Relaxed structures from a DFT study of these cases:
- an O vacancy near the interface of amorphous Al2O3 on amorphous InGa3Zn2O8
- an O vacancy with added NH near the interface of amorphous Al2O3 on amorphous InGa3Zn2O8

They can include metastable forms and reference structures, such as a clean host or a free molecule. Learned potentials proposed many of the starting structures, and made any amorphous part.

A periodic cell (Al52Ga30HIn10NO157Zn20, charge +2), relaxed in r2SCAN:
271
Lattice="11 0 0 0 11 0 0 0 25.3497" pbc="T T T"
Ga 8.357 3.899 0.237
O 7.873 9.396 0.218
O 0.281 9.916 0.291
In 2.506 3.915 0.465
Zn 7.578 0.347 0.714
Zn 3.607 0.681 0.697
O 5.59 7.213 0.685
Ga 9.587 9.1 0.931
Ga 5.538 5.249 0.962
Ga 3.446 7.359 1.007
O 8.959 5.464 1.133
O 5.798 3.206 1.216
O 3.684 5.485 1.17
In 10.99 6.199 1.248
O 1.521 7.738 1.198
O 8.976 2.818 1.62
O 2.997 2.292 1.684
Zn 10.919 2.869 1.715
O 3.3 10.1 1.733
O 0.371 0.991 1.786
Zn 1.446 9.716 1.908
O 8.99 10.564 2.133
O 6.273 0.355 2.173
O 0.803 4.464 2.31
O 9.867 7.8 2.325
Ga 6.037 2.095 2.617
Zn 8.3 6.408 2.732
O 6.021 5.523 2.789
O 3.947 7.824 2.787
O 7.263 8.005 3.074
Ga 10.291 0.373 3.171
Zn 8.676 3.679 3.273
Ga 5.636 7.293 3.344
Ga 2.822 1.998 3.46
Ga 3.865 9.861 3.452
In 7.293 10.018 3.453
O 0.38 9.827 3.609
O 4.646 2.543 3.858
Zn 4.781 4.578 3.882
O 0.955 6.718 3.859
O 7.272 2.45 3.954
Ga 10.713 8.066 3.956
O 2.872 0.334 4.147
Ga 1.274 4.818 4.061
O 10.014 1.861 4.286
O 8.74 5.255 4.278
Zn 2.799 7.134 4.301
O 5.434 9.764 4.399
O 1.753 2.947 4.572
O 3.118 5.213 4.664
O 8.67 10.677 4.915
O 2.97 8.893 5.049
Zn 1.611 10.308 5.125
Ga 8.328 1.523 5.213
O 5.207 7.212 5.173
Ga 5.514 2.454 5.538
O 5.914 4.267 5.606
O 10.086 8.007 5.658
Zn 10.726 2.926 5.828
O 0.541 4.714 5.814
Ga 4.644 8.838 5.965
O 6.675 1.155 6.122
In 7.831 5.004 6.167
Zn 4.833 5.847 6.412
O 8.767 2.896 6.491
In 2.477 3.872 6.485
Zn 10.774 6.323 6.597
O 4.064 2.423 6.71
In 9.132 9.559 6.671
O 0.6 10.289 6.722
O 4.568 10.425 6.999
O 7.117 9.146 7.224
O 0.988 2.481 7.413
Ga 6.348 10.805 7.368
O 9.188 5.769 7.465
O 1.308 7.045 7.563
Zn 1.579 0.631 7.662
O 3.658 5.074 7.74
O 6.353 5.964 7.661
O 4.258 8.014 7.774
Ga 0.854 8.754 7.814
O 8.853 0.283 7.987
Ga 4.452 1.893 8.415
In 8.041 2.236 8.446
O 10.102 8.93 8.55
O 6.135 1.155 8.693
Zn 2.921 6.697 8.67
Ga 3.896 9.74 8.662
In 6.228 7.795 8.765
O 3.146 0.712 8.851
Ga 5.479 4.798 8.943
O 2.082 9.433 8.957
Ga 0.39 2.719 9.165
O 7.162 3.988 9.201
Zn 8.803 5.169 9.219
O 9.688 3.249 9.517
O 4.509 3.264 9.643
O 5.507 9.661 9.648
O 0.264 0.867 9.659
Ga 9.63 10.882 9.653
O 1.605 3.917 9.883
O 4.901 6.273 9.94
O 7.833 7.292 10.013
Ga 9.56 7.91 10.023
Zn 1.911 0.008 10.288
O 10.168 6.222 10.344
Zn 6.313 0.229 10.528
O 8.25 0.976 10.486
O 2.287 6.84 10.741
Ga 3.111 3.292 10.815
O 9.893 9.516 10.998
In 0.783 5.344 11.217
O 2.998 9.821 11.319
O 2.455 1.706 11.502
In 9.125 2.607 11.552
Zn 7.686 6.215 11.681
Ga 4.294 6.378 11.682
Ga 2.254 8.31 11.913
O 5.256 1.024 11.989
O 3.512 4.631 12.051
O 0.009 3.323 12.173
O 8.263 4.453 12.193
O 5.978 6.856 12.399
Zn 3.603 0.195 12.503
O 10.328 0.735 12.704
Ga 1.022 1.587 12.722
Ga 10.423 9.807 12.754
O 8.379 7.806 12.894
O 3.524 7.518 13.014
O 0.683 8.393 13.002
Ga 6.105 1.82 13.345
O 0.533 5.622 13.294
O 7.965 1.945 13.396
O 1.857 0.01 13.482
Ga 6.607 8.236 13.483
H 8.971 7.577 13.62
O 6.029 3.634 13.718
Al 7.816 4.028 13.84
Zn 4.181 4.193 13.752
O 6.503 10.032 13.759
Al 0.246 4.005 13.961
O 1.438 2.689 14.083
Al 0.672 7.073 14.255
Ga 9.112 0.804 14.398
O 9.627 9.981 14.424
N 9.546 3.654 14.725
O 7.592 5.584 14.81
Al 3.753 7.562 14.826
O 4.227 5.754 15.012
O 5.486 1.357 15.086
O 5.812 7.625 15.111
O 3.407 9.354 15.127
Al 2.024 10.5 15.144
O 2.087 6.876 15.24
O 10.003 2.238 15.319
O 10.251 7.269 15.275
Al 6.382 10.815 15.306
O 3.446 3.469 15.514
Al 5.921 5.818 15.608
Al 1.847 2.656 15.81
O 1.016 4.338 15.759
O 7.963 0.382 15.908
Al 2.612 5.241 15.852
Al 8.703 6.529 15.907
Al 9.958 9.006 15.947
O 0.669 9.69 16.027
O 2.299 0.981 16.058
Al 4.903 2.697 16.189
O 8.288 8.272 16.173
O 5.847 4.179 16.494
Al 9.603 3.564 16.584
O 5.74 9.805 16.553
Al 6.61 8.252 16.808
Al 4.083 9.372 16.799
O 8.981 5.185 17.044
O 4.101 7.651 17.019
O 8.006 2.864 17.144
O 6.783 6.399 17.178
Al 7.957 1.155 17.528
Al 7.268 4.462 17.498
O 2.673 5.339 17.606
O 2.905 10.22 17.649
O 4.403 1.944 17.665
O 1.641 2.627 17.744
Al 1.17 9.646 17.781
Al 2.759 1.035 17.945
O 10.285 9.136 18.12
O 10.388 3.438 18.186
Al 2.941 7.005 18.176
O 1.474 7.971 18.22
O 6.576 0.562 18.398
O 9.483 0.825 18.38
Al 1.325 4.384 18.371
O 6.915 8.543 18.534
O 0.983 0.26 18.592
Al 0.029 1.827 18.614
O 0.187 5.731 18.555
Al 9.538 5.109 19.02
Al 7.336 6.874 19.039
Al 10.856 7.451 18.981
O 9.09 6.906 19.123
Al 5.215 1.544 19.245
O 7.577 4.848 19.18
Al 9.571 10.291 19.344
O 4.719 9.374 19.59
Al 6.438 10.004 19.562
O 3.451 0.965 19.684
O 3.525 6.817 19.8
O 6.053 2.911 20.143
O 1.973 4.286 20.091
O 6.011 6.462 20.144
O 8.096 10.218 20.238
O 0.578 1.939 20.284
Al 1.102 0.178 20.508
Al 6.196 4.707 20.594
Al 4.949 7.87 20.609
O 2.182 9.756 20.598
O 5.742 0.464 20.675
O 9.899 4.705 20.7
O 0.303 7.482 20.69
Al 3.858 10.492 20.701
O 10.553 10.357 20.774
Al 3.035 5.524 20.873
Al 1.414 3.065 21.288
O 4.447 4.598 21.408
O 6.372 8.772 21.365
Al 6.66 1.809 21.516
Al 0.157 5.833 21.603
Al 1.821 8.179 21.563
O 3.696 8.252 21.889
Al 7.743 9.662 21.896
O 8.342 2.379 21.96
O 1.912 6.284 21.987
O 7.271 4.9 22.056
Al 8.948 4.228 22.16
O 1.104 0.438 22.292
O 2.778 2.467 22.282
O 0.529 4.027 22.426
O 3.986 10.947 22.508
Al 10.723 10.216 22.613
Al 4.215 3.408 22.704
O 9.197 9.084 22.72
O 7.2 0.168 22.843
O 9.851 6.041 22.789
O 5.708 2.479 22.865
O 0.907 8.859 23.048
Al 2.57 0.845 23.083
O 5.089 6.423 23.362
Al 8.568 1.454 23.486
Al 6.654 5.79 23.467
Al 4.286 7.931 23.496
Al 5.465 10.845 23.526
Al 9.328 7.497 23.561
O 10.037 0.512 23.888
O 9.327 3.725 23.939
O 7.649 7.153 24.023
Al 0.092 3.977 24.101
O 5.505 9.157 24.069
O 4.105 3.513 24.457
O 2.968 8.051 24.646
O 2.156 0.564 24.729
Al 5.755 2.613 24.793
O 6.695 4.61 24.84
Al 1.136 8.415 24.797
O 5.176 0.88 24.915
O 7.582 1.952 24.883
O 0.972 5.189 25.005
O 10.347 7.724 24.994
O 0.566 2.611 25.11
Al 6.658 8.23 25.066
Al 0.452 0.769 25.264

A periodic cell (Al52Ga30HIn10NO157Zn20, charge +2), relaxed in r2SCAN:
271
Lattice="11 0 0 0 11 0 0 0 25.3497" pbc="T T T"
Ga 8.36 3.923 0.249
O 7.878 9.397 0.223
O 0.294 9.935 0.294
In 2.514 3.923 0.442
Zn 7.579 0.345 0.718
Zn 3.62 0.704 0.709
O 5.598 7.206 0.668
Ga 5.545 5.248 0.947
Ga 9.595 9.113 0.935
Ga 3.458 7.363 0.984
O 8.955 5.488 1.148
O 5.821 3.213 1.214
O 3.691 5.488 1.158
O 1.535 7.75 1.191
In 10.993 6.22 1.267
O 8.962 2.847 1.642
O 3.01 2.322 1.682
Zn 10.905 2.894 1.719
O 3.302 10.119 1.725
O 0.375 1.021 1.781
Zn 1.455 9.714 1.908
O 8.988 10.577 2.134
O 6.263 0.36 2.165
O 0.79 4.48 2.324
O 9.864 7.815 2.335
Ga 6.029 2.098 2.618
O 6.02 5.525 2.777
Zn 8.308 6.416 2.771
O 3.952 7.842 2.755
O 7.255 8.015 3.074
Ga 10.298 0.393 3.154
Zn 8.641 3.708 3.296
Ga 5.628 7.293 3.317
Ga 3.862 9.89 3.442
In 7.28 10.025 3.446
Ga 2.81 2.028 3.454
O 0.376 9.845 3.599
O 0.954 6.742 3.849
O 4.638 2.55 3.859
Zn 4.771 4.58 3.857
O 7.255 2.443 3.963
Ga 10.712 8.09 3.963
O 2.865 0.364 4.126
Ga 1.263 4.845 4.065
O 10.013 1.854 4.284
O 8.697 5.263 4.332
Zn 2.805 7.156 4.268
O 5.422 9.82 4.407
O 1.737 2.961 4.581
O 3.113 5.226 4.657
O 8.623 10.687 4.929
O 2.946 8.925 5.009
O 5.151 7.249 5.133
Zn 1.606 10.358 5.111
Ga 8.324 1.532 5.208
Ga 5.494 2.475 5.548
O 5.886 4.285 5.589
O 10.049 8.011 5.647
Zn 10.704 2.956 5.821
O 0.527 4.737 5.811
Ga 4.611 8.874 5.945
O 6.679 1.222 6.195
In 7.783 5.008 6.249
Zn 4.779 5.861 6.344
O 8.789 2.885 6.481
In 2.45 3.875 6.479
Zn 10.723 6.328 6.6
O 4.04 2.444 6.718
In 9.064 9.555 6.66
O 0.577 10.33 6.688
O 4.499 10.465 6.983
O 7.035 9.169 7.187
Ga 6.274 10.823 7.368
O 0.946 2.539 7.472
O 9.187 5.736 7.533
O 1.287 7.061 7.52
O 6.275 6.042 7.59
Zn 1.493 0.663 7.686
O 3.623 5.098 7.728
O 4.18 8.062 7.735
Ga 0.84 8.778 7.748
O 8.795 0.251 8.034
Ga 4.394 1.907 8.432
In 7.957 2.186 8.377
O 10.087 8.889 8.441
Zn 2.897 6.758 8.621
Ga 3.818 9.782 8.649
O 6.052 1.131 8.73
In 6.136 7.82 8.722
O 3.075 0.736 8.857
O 7.04 3.964 8.857
Ga 5.367 4.817 8.861
O 2.009 9.461 8.953
Ga 0.269 2.724 9.195
Zn 8.697 5.107 9.271
O 9.555 3.204 9.571
O 4.382 3.29 9.64
O 5.416 9.652 9.646
O 0.176 0.866 9.665
Ga 9.536 10.898 9.722
Ga 9.508 7.866 9.841
O 4.89 6.286 9.913
O 7.789 7.263 9.857
O 1.391 3.857 10.133
Zn 1.841 0.044 10.303
O 10.109 6.239 10.391
O 8.134 0.911 10.548
Zn 6.226 0.192 10.557
O 2.326 6.958 10.672
Ga 3.03 3.277 10.868
O 9.754 9.44 10.921
In 0.828 5.562 11.218
O 2.956 9.88 11.322
O 2.382 1.676 11.556
In 8.938 2.574 11.567
Zn 7.539 6.346 11.557
Ga 4.227 6.438 11.646
O 7.711 4.412 11.758
Ga 2.177 8.394 11.914
O 5.258 1.04 12.045
O 3.451 4.687 11.995
O 5.891 6.99 12.349
O 10.325 3.954 12.477
Zn 3.645 0.162 12.556
O 10.256 1.185 12.71
Ga 9.763 9.036 12.73
Ga 1.065 1.373 12.876
O 8.392 7.8 12.886
O 0.556 8.273 12.901
O 3.416 7.55 13.018
O 1.026 5.634 13.298
H 9.5 5.55 13.338
Ga 6.084 1.881 13.402
Al 7.56 4.215 13.513
Ga 6.649 8.267 13.473
O 7.944 2.231 13.553
N 9.543 4.569 13.632
O 1.948 10.945 13.607
O 5.822 3.685 13.662
Zn 3.969 4.191 13.734
O 6.528 10.065 13.74
O 1.442 2.792 13.937
Al 0.357 4.167 14.038
Al 0.792 7.088 14.246
O 9.69 10.072 14.258
Ga 9.321 1.006 14.429
O 7.44 5.631 14.644
Al 3.765 7.592 14.803
O 4.178 5.769 14.989
O 5.502 1.375 15.128
O 5.778 7.647 15.083
O 10.289 7.259 15.151
O 3.44 9.349 15.181
Al 2.038 10.465 15.293
Al 6.455 10.844 15.289
O 2.111 6.961 15.367
O 10.355 2.228 15.524
O 3.331 3.475 15.539
Al 5.869 5.825 15.573
O 0.957 4.408 15.739
Al 8.696 6.517 15.684
Al 9.946 9.009 15.693
O 8.07 0.381 15.85
Al 1.645 2.653 15.785
Al 2.604 5.269 15.873
O 2.217 1.029 16.084
O 8.317 8.276 16.058
O 0.599 9.671 16.079
Al 4.832 2.723 16.187
O 5.813 4.193 16.466
O 5.795 9.822 16.529
Al 9.627 3.383 16.622
O 8.998 5.034 16.64
Al 6.642 8.247 16.757
Al 4.141 9.374 16.848
O 7.969 2.783 17.024
O 6.876 6.384 17.083
O 4.228 7.661 17.111
Al 7.328 4.43 17.35
Al 7.977 1.098 17.503
O 2.748 5.338 17.623
O 2.858 10.218 17.576
O 4.359 1.956 17.674
O 1.548 2.688 17.775
Al 2.712 1.042 17.949
Al 1.119 9.601 17.851
Al 3.019 7.009 18.199
O 1.523 7.916 18.229
O 10.18 3.377 18.297
O 6.576 0.536 18.371
O 9.468 0.779 18.419
O 10.373 9.09 18.353
Al 1.483 4.396 18.466
O 6.978 8.516 18.489
O 0.992 0.282 18.613
O 0.235 5.622 18.594
Al 10.986 1.832 18.66
Al 7.39 6.816 18.934
O 9.142 6.784 19.02
Al 10.892 7.386 18.988
O 7.638 4.785 19.054
Al 9.586 4.989 19.087
Al 5.213 1.52 19.229
Al 9.586 10.27 19.413
Al 6.464 9.984 19.519
O 4.747 9.347 19.556
O 3.455 0.922 19.678
O 3.575 6.79 19.831
O 6.072 2.886 20.132
O 6.071 6.423 20.064
O 2.071 4.272 20.16
O 0.598 1.96 20.314
O 8.088 10.184 20.257
Al 1.114 0.193 20.529
Al 6.23 4.681 20.548
Al 4.999 7.835 20.59
O 2.166 9.74 20.579
O 5.756 0.437 20.657
O 0.317 7.428 20.709
Al 3.867 10.44 20.701
O 9.918 4.685 20.778
O 10.543 10.428 20.845
Al 3.094 5.535 20.945
Al 1.457 3.054 21.331
O 4.511 4.593 21.425
O 6.384 8.714 21.381
Al 6.671 1.779 21.502
Al 1.825 8.176 21.567
Al 0.192 5.819 21.664
O 3.721 8.291 21.858
Al 7.74 9.629 21.908
O 8.349 2.362 21.97
O 7.285 4.898 22.032
O 1.956 6.303 22.032
Al 8.933 4.19 22.186
O 1.146 0.44 22.314
O 2.828 2.453 22.294
O 0.605 4.046 22.464
O 4.008 10.932 22.508
Al 10.736 10.233 22.643
Al 4.261 3.395 22.704
O 9.205 9.083 22.738
O 7.21 0.149 22.844
O 5.737 2.45 22.865
O 9.899 6.04 22.853
Al 2.61 0.84 23.099
O 0.915 8.863 23.052
O 5.098 6.446 23.321
Al 6.658 5.797 23.44
Al 8.566 1.426 23.49
Al 4.299 7.957 23.471
Al 5.479 10.85 23.532
Al 9.342 7.502 23.579
O 10.053 0.521 23.901
O 9.335 3.729 23.951
O 7.657 7.151 24.016
Al 0.094 4.012 24.116
O 5.521 9.164 24.072
O 4.138 3.524 24.454
O 2.982 8.063 24.63
O 2.174 0.589 24.743
Al 5.78 2.612 24.794
O 6.704 4.614 24.819
Al 1.147 8.425 24.799
O 5.182 0.886 24.918
O 7.595 1.943 24.888
O 0.979 5.216 25.025
O 10.353 7.744 25.014
O 0.576 2.639 25.117
Al 6.67 8.228 25.062
Al 0.469 0.792 25.269

A periodic cell (Al52Ga30HIn10NO157Zn20, charge +1, net moment 1 μB), relaxed in r2SCAN:
271
Lattice="11 0 0 0 11 0 0 0 25.3497" pbc="T T T"
Ga 8.382 3.889 0.229
O 7.886 9.378 0.228
O 0.289 9.904 0.281
In 2.51 3.905 0.451
Zn 7.591 0.34 0.749
Zn 3.604 0.687 0.705
O 5.627 7.165 0.755
Ga 9.594 9.09 0.947
Ga 5.546 5.217 0.981
Ga 3.413 7.323 1.04
O 5.773 3.189 1.217
O 3.686 5.457 1.188
O 8.954 5.45 1.162
O 1.506 7.727 1.224
In 10.981 6.182 1.272
O 8.982 2.812 1.615
O 2.982 2.294 1.685
Zn 10.927 2.862 1.711
O 3.296 10.086 1.707
O 0.355 0.98 1.766
Zn 1.439 9.738 1.912
O 8.982 10.557 2.14
O 6.273 0.356 2.187
O 0.796 4.456 2.326
O 9.856 7.79 2.334
Ga 6.028 2.097 2.632
O 6.017 5.498 2.816
Zn 8.301 6.402 2.783
O 3.925 7.817 2.789
O 7.251 8.005 3.091
Ga 10.276 0.383 3.173
Zn 8.691 3.686 3.278
Ga 5.62 7.281 3.319
Ga 3.845 9.859 3.434
Ga 2.819 2.027 3.467
In 7.278 10.015 3.481
O 0.366 9.835 3.594
O 4.641 2.549 3.877
O 7.272 2.471 3.942
Zn 4.764 4.58 3.908
O 0.948 6.717 3.865
Ga 10.71 8.073 3.958
O 2.853 0.347 4.096
Ga 1.263 4.818 4.085
O 10.004 1.886 4.262
O 8.726 5.245 4.322
Zn 2.788 7.143 4.346
O 5.406 9.795 4.391
O 1.746 2.954 4.588
O 3.103 5.216 4.687
O 8.667 10.713 4.91
O 2.935 8.932 5.024
O 5.145 7.247 5.146
Zn 1.597 10.378 5.113
Ga 8.307 1.551 5.207
Ga 5.485 2.473 5.576
O 5.907 4.279 5.628
O 10.007 7.999 5.618
Zn 10.711 2.907 5.846
O 0.512 4.709 5.829
Ga 4.607 8.885 5.956
O 6.659 1.177 6.129
In 7.816 5.003 6.236
Zn 4.802 5.871 6.375
O 8.764 2.881 6.501
In 2.428 3.867 6.541
Zn 10.729 6.34 6.579
O 0.522 10.316 6.648
O 4.043 2.456 6.743
In 9.117 9.598 6.668
O 4.51 10.49 6.969
O 7.067 9.197 7.149
O 0.936 2.451 7.422
O 1.363 7.059 7.397
Ga 6.286 10.834 7.384
O 9.189 5.768 7.532
O 6.307 6.063 7.63
O 3.656 5.102 7.73
Ga 0.873 8.75 7.691
Zn 1.48 0.579 7.765
O 4.185 8.087 7.751
O 8.843 0.25 8.095
O 10.134 8.804 8.374
Ga 4.439 1.945 8.458
In 8.012 2.215 8.465
Ga 3.831 9.834 8.647
O 6.114 1.182 8.709
Zn 2.893 6.735 8.652
In 6.151 7.877 8.706
O 1.995 9.594 8.834
O 3.131 0.78 8.904
Ga 5.409 4.864 8.892
O 7.083 4.012 8.99
Ga 0.32 2.742 9.18
Zn 8.774 5.055 9.256
O 9.606 3.214 9.536
O 5.461 9.737 9.579
O 0.243 0.897 9.69
O 4.484 3.326 9.671
O 1.571 3.972 9.748
Ga 9.5 7.944 9.818
Ga 9.58 10.995 9.803
O 4.805 6.34 9.918
O 7.726 7.597 9.996
Zn 1.891 0.079 10.365
O 9.929 6.27 10.438
O 2.022 6.978 10.518
Zn 6.299 0.224 10.562
O 8.199 1.018 10.589
Ga 3.017 3.334 10.762
O 9.888 9.492 10.918
In 0.719 5.441 11.089
O 2.979 9.817 11.276
O 2.44 1.757 11.521
Zn 7.9 6.503 11.589
Ga 4.402 6.22 11.708
In 9.083 2.611 11.762
Ga 2.226 8.28 11.82
O 10.949 3.599 11.953
O 8.098 4.489 12.026
O 3.338 4.663 12.009
O 5.354 0.929 12.092
O 6.074 6.178 12.445
Zn 3.713 0.109 12.516
Ga 9.949 9.135 12.742
O 10.372 1.112 12.833
Ga 1.138 1.542 12.847
O 3.578 7.465 12.857
O 8.522 7.887 12.924
O 0.69 8.354 12.976
Al 6.834 4.782 13.182
O 0.79 5.693 13.223
Ga 6.256 1.75 13.447
O 2.02 0.053 13.517
O 5.671 3.518 13.468
O 8.077 1.934 13.601
Al 0.198 4.109 13.629
Zn 3.803 4.002 13.745
O 6.664 10.188 13.928
O 1.424 2.907 14.05
Ga 7.243 8.492 14.114
H 8.945 3.77 14.254
Al 0.76 7.082 14.254
O 9.724 10.01 14.339
Ga 9.445 0.924 14.564
N 9.726 4.26 14.681
O 7.379 5.552 14.73
Al 3.82 7.496 14.674
O 4.24 5.697 14.986
O 5.788 7.647 15.064
O 3.401 9.265 15.061
Al 2.032 10.447 15.149
O 5.6 1.421 15.206
O 10.285 7.224 15.236
Al 9.061 5.88 15.344
O 2.152 6.833 15.258
Al 6.546 10.933 15.492
O 3.325 3.438 15.582
Al 5.864 5.848 15.726
Al 9.913 8.955 15.823
O 10.609 1.905 15.866
Al 1.52 2.528 15.86
Al 2.634 5.181 15.931
O 8.153 8.439 15.867
O 8.19 0.358 16.016
O 2.323 0.943 16.034
O 0.663 9.608 16.011
Al 4.853 2.732 16.203
O 0.981 4.301 16.222
Al 9.899 3.511 16.458
O 5.859 4.162 16.529
O 5.765 9.828 16.596
Al 4.11 9.337 16.698
Al 6.622 8.225 16.805
O 8.182 2.862 17.013
O 9.043 5.177 16.992
O 4.221 7.657 17.086
O 6.744 6.414 17.226
Al 7.397 4.417 17.386
Al 8.116 1.215 17.557
O 2.933 10.16 17.601
O 4.407 1.934 17.672
O 2.773 5.352 17.676
O 1.654 2.492 17.835
Al 1.171 9.597 17.752
Al 2.784 0.993 17.913
Al 1.305 4.331 18.209
Al 3.02 7.025 18.185
O 1.503 7.939 18.244
O 10.277 9.069 18.153
O 10.419 3.435 18.258
O 6.66 0.625 18.366
O 7.053 8.565 18.495
O 0.996 0.16 18.623
O 9.495 0.805 18.571
Al 0.061 1.782 18.607
O 0.232 5.703 18.66
Al 10.85 7.41 18.902
Al 9.566 5.013 19.005
Al 7.378 6.834 18.957
O 7.613 4.775 19.115
Al 5.234 1.559 19.214
O 9.127 6.84 19.196
Al 6.511 10.069 19.401
Al 9.568 10.214 19.391
O 3.505 0.912 19.663
O 4.875 9.335 19.698
O 3.592 6.843 19.816
O 1.985 4.216 20.023
O 6.048 2.909 20.148
O 6.079 6.447 20.111
O 0.583 1.853 20.318
O 8.072 10.1 20.295
Al 1.118 0.106 20.506
Al 6.235 4.702 20.531
O 5.791 0.458 20.643
O 2.273 9.731 20.627
O 9.852 4.613 20.741
Al 3.047 5.461 20.713
O 0.313 7.465 20.709
Al 5.034 7.823 20.698
Al 3.954 10.499 20.701
O 10.595 10.213 20.799
Al 1.452 3.022 21.234
O 4.437 4.604 21.386
Al 6.628 1.806 21.506
Al 0.09 5.697 21.596
Al 1.916 8.233 21.615
O 6.368 8.542 21.692
O 1.832 6.309 21.76
Al 7.709 9.552 21.947
O 8.316 2.296 21.985
O 3.717 8.163 21.963
O 7.251 4.859 22.051
O 2.807 2.418 22.248
Al 8.87 4.098 22.152
O 1.127 0.355 22.304
O 0.636 4.037 22.414
O 4.032 10.911 22.519
Al 10.734 10.164 22.637
Al 4.216 3.405 22.684
O 9.897 6.059 22.806
O 9.21 9.047 22.755
O 7.183 0.075 22.894
O 5.71 2.476 22.864
Al 2.595 0.809 23.07
O 0.933 8.807 23.066
Al 8.512 1.312 23.487
Al 6.665 5.756 23.479
O 5.077 6.338 23.471
Al 9.33 7.47 23.599
Al 4.326 7.875 23.562
Al 5.468 10.777 23.591
O 10.037 0.471 23.881
O 9.342 3.756 23.914
Al 0.105 3.984 24.075
O 7.662 7.099 24.081
O 5.466 9.123 24.215
O 4.095 3.499 24.439
O 2.165 0.569 24.722
O 2.958 7.975 24.664
Al 5.759 2.607 24.788
O 6.712 4.555 24.841
Al 1.137 8.38 24.826
O 5.172 0.878 24.924
O 7.593 1.917 24.881
O 0.978 5.188 25.003
O 10.354 7.705 25.023
O 0.557 2.609 25.088
Al 6.678 8.186 25.127
Al 0.456 0.763 25.248
